Relaxed structures: P63/mmc Ru(10-10) on P4/mmm NbRu(111)

3 cells of Ru(10-10) on 2 of NbRu(111), with [0001] along [1-10]; the film is strained by +0.7% and −0.7% in the plane and +0.2% along its normal. The learned potential PET-MAD placed the film on the substrate, for up to three pairs of terminations. DFT then relaxed up to 6 Å on each side of the interface, with the rest of the substrate held and the rest of the film rigid, and the same atoms of each slab alone.

The interface (14 Nb and 44 Ru atoms), relaxed in r2SCAN+rVV10:
58
Lattice="4.2973 0 0 0 8.0419 0 0 0 36" pbc="T T F"
Ru 0.005 1.937 6.506
Ru 2.154 5.958 6.506
Nb 2.156 3.344 7.047
Nb 0.008 7.364 7.047
Ru 2.155 0.599 8.181
Ru 0.006 4.62 8.181
Nb 0.005 1.982 8.901
Nb 2.154 6.003 8.901
Ru 2.153 3.306 9.816
Ru 0.004 7.327 9.816
Nb 2.151 0.656 10.818
Nb 0.002 4.678 10.818
Ru 0 2.008 11.68
Ru 2.149 6.029 11.68
Nb 2.149 3.444 12.588
Nb 0 7.465 12.588
Ru 0.015 4.745 13.424
Ru 2.155 1.109 13.704
Nb 2.14 6.496 14.24
Nb 0.015 2.293 14.533
Ru 2.212 3.717 15.315
Ru 4.255 7.939 15.368
Nb 0.08 5.193 16.005
Nb 2.123 1.164 16.597
Ru 2.07 6.483 16.809
Ru 0.114 2.412 17.25
Nb 2.736 4.222 18.047
Nb 3.953 7.566 18.06
Ru 1.232 0.949 19.438
Ru 1.197 6.214 19.487
Ru 1.053 3.576 19.653
Ru 3.32 2.199 20.274
Ru 3.318 4.941 20.436
Ru 3.291 7.595 20.456
Ru 1.161 2.218 21.864
Ru 1.144 4.931 21.918
Ru 1.161 7.6 21.905
Ru 3.277 3.562 22.647
Ru 3.322 0.907 22.675
Ru 3.304 6.264 22.717
Ru 1.151 0.895 24.237
Ru 1.15 3.571 24.221
Ru 1.153 6.264 24.251
Ru 3.302 2.236 25.008
Ru 3.302 4.917 25.008
Ru 3.302 7.598 25.008
Ru 1.153 2.233 26.591
Ru 1.153 4.914 26.591
Ru 1.153 7.595 26.591
Ru 3.302 0.893 27.364
Ru 3.302 3.574 27.364
Ru 3.302 6.254 27.364
Ru 1.153 0.893 28.885
Ru 1.153 3.573 28.885
Ru 1.153 6.254 28.885
Ru 3.298 2.233 29.548
Ru 3.298 4.914 29.548
Ru 3.298 7.594 29.548

The slab of P4/mmm NbRu(111) alone (14 Nb and 14 Ru atoms), relaxed in r2SCAN+rVV10:
28
Lattice="4.2973 0 0 0 8.0419 0 0 0 25.6" pbc="T T F"
Ru 0.005 1.937 7.13
Ru 2.154 5.958 7.13
Nb 2.156 3.344 7.671
Nb 0.008 7.364 7.671
Ru 2.155 0.599 8.805
Ru 0.006 4.62 8.805
Nb 0.005 1.982 9.525
Nb 2.154 6.003 9.525
Ru 2.153 3.306 10.44
Ru 0.004 7.327 10.44
Nb 2.151 0.656 11.442
Nb 0.002 4.678 11.442
Ru 0 2.008 12.304
Ru 2.149 6.029 12.304
Nb 2.149 3.444 13.212
Nb 0 7.465 13.212
Ru 2.149 0.985 14.285
Ru 0 5.005 14.285
Nb 0 2.36 15.033
Nb 2.149 6.381 15.033
Ru 2.149 3.793 16.012
Ru 0 7.814 16.012
Nb 2.149 1.035 17.075
Nb 0 5.056 17.075
Ru 0 2.399 17.672
Ru 2.149 6.42 17.672
Nb 2.148 3.653 18.528
Nb 4.297 7.674 18.528

The strained slab of P63/mmc Ru(10-10) alone (30 Ru atoms), relaxed in r2SCAN+rVV10:
30
Lattice="4.2973 0 0 0 8.0419 0 0 0 23.04" pbc="T T F"
Ru 1.155 0.849 6.546
Ru 1.155 3.529 6.546
Ru 1.155 6.21 6.546
Ru 3.305 2.189 7.265
Ru 3.305 4.87 7.265
Ru 3.305 7.55 7.265
Ru 1.156 2.189 8.784
Ru 1.156 4.87 8.784
Ru 1.156 7.55 8.784
Ru 3.304 0.849 9.569
Ru 3.304 3.529 9.569
Ru 3.304 6.21 9.569
Ru 1.155 0.848 11.127
Ru 1.155 3.529 11.127
Ru 1.155 6.209 11.127
Ru 3.304 2.189 11.897
Ru 3.304 4.87 11.897
Ru 3.304 7.551 11.897
Ru 1.155 2.186 13.48
Ru 1.155 4.867 13.48
Ru 1.155 7.547 13.48
Ru 3.304 0.846 14.254
Ru 3.304 3.526 14.254
Ru 3.304 6.207 14.254
Ru 1.155 0.846 15.775
Ru 1.155 3.526 15.775
Ru 1.155 6.207 15.775
Ru 3.3 2.186 16.437
Ru 3.3 4.867 16.437
Ru 3.3 7.547 16.437

The interface (14 Nb and 44 Ru atoms), relaxed in r2SCAN+rVV10:
58
Lattice="4.2973 0 0 0 8.0419 0 0 0 38.4" pbc="T T F"
Nb 2.159 0.493 7.693
Nb 0.01 4.514 7.693
Ru 0.005 1.8 8.504
Ru 2.154 5.822 8.504
Nb 2.154 3.143 9.135
Nb 0.005 7.164 9.135
Ru 2.154 0.457 10.188
Ru 0.005 4.478 10.188
Nb 0.003 1.842 11.124
Nb 2.152 5.863 11.124
Ru 2.15 3.173 11.949
Ru 0.001 7.193 11.949
Nb 2.149 0.572 12.945
Nb 0 4.593 12.945
Ru 0 2.008 13.853
Ru 2.149 6.029 13.853
Nb 0.001 7.463 14.734
Nb 2.156 3.4 14.766
Ru 2.131 0.849 15.681
Ru 0.02 4.753 15.658
Nb 2.162 6.091 16.493
Nb 0.008 2.106 16.661
Ru 4.251 7.469 17.313
Ru 2.171 3.49 17.416
Nb 2.227 0.678 18.522
Nb 4.186 4.693 18.817
Ru 1.896 6.166 18.891
Ru 0.254 2.141 19.158
Ru 2.55 2.13 20.803
Ru 2.688 7.504 20.814
Ru 2.604 4.777 20.851
Ru 0.462 6.141 21.526
Ru 0.44 0.791 21.555
Ru 0.42 3.448 21.553
Ru 2.568 0.781 23.093
Ru 2.576 3.442 23.139
Ru 2.583 6.117 23.116
Ru 0.425 2.104 23.857
Ru 0.438 4.802 23.859
Ru 0.451 7.468 23.866
Ru 2.589 2.105 25.424
Ru 2.589 4.795 25.419
Ru 2.59 7.474 25.436
Ru 0.436 0.772 26.199
Ru 0.436 3.453 26.199
Ru 0.436 6.133 26.199
Ru 2.584 0.769 27.782
Ru 2.584 3.449 27.782
Ru 2.584 6.13 27.782
Ru 0.436 2.109 28.555
Ru 0.436 4.79 28.555
Ru 0.436 7.47 28.555
Ru 2.584 2.109 30.076
Ru 2.584 4.789 30.076
Ru 2.584 7.47 30.076
Ru 0.432 0.768 30.739
Ru 0.432 3.449 30.739
Ru 0.432 6.13 30.739

The slab of P4/mmm NbRu(111) alone (14 Nb and 14 Ru atoms), relaxed in r2SCAN+rVV10:
28
Lattice="4.2973 0 0 0 8.0419 0 0 0 25.6" pbc="T T F"
Nb 2.159 0.493 7.14
Nb 0.01 4.514 7.14
Ru 0.005 1.8 7.951
Ru 2.154 5.822 7.951
Nb 2.154 3.143 8.582
Nb 0.005 7.164 8.582
Ru 2.154 0.457 9.635
Ru 0.005 4.478 9.635
Nb 0.003 1.842 10.571
Nb 2.152 5.863 10.571
Ru 2.15 3.173 11.396
Ru 0.001 7.193 11.396
Nb 2.149 0.572 12.392
Nb 0 4.593 12.392
Ru 0 2.008 13.3
Ru 2.149 6.029 13.3
Nb 2.149 3.554 14.191
Nb 0 7.575 14.191
Ru 2.149 1.031 15.229
Ru 0 5.052 15.229
Nb 0 2.35 16.031
Nb 2.149 6.372 16.031
Ru 2.149 3.742 16.931
Ru 0.001 7.763 16.931
Nb 2.149 0.99 17.91
Nb 0 5.011 17.91
Ru 0.001 2.378 18.399
Ru 2.149 6.399 18.399
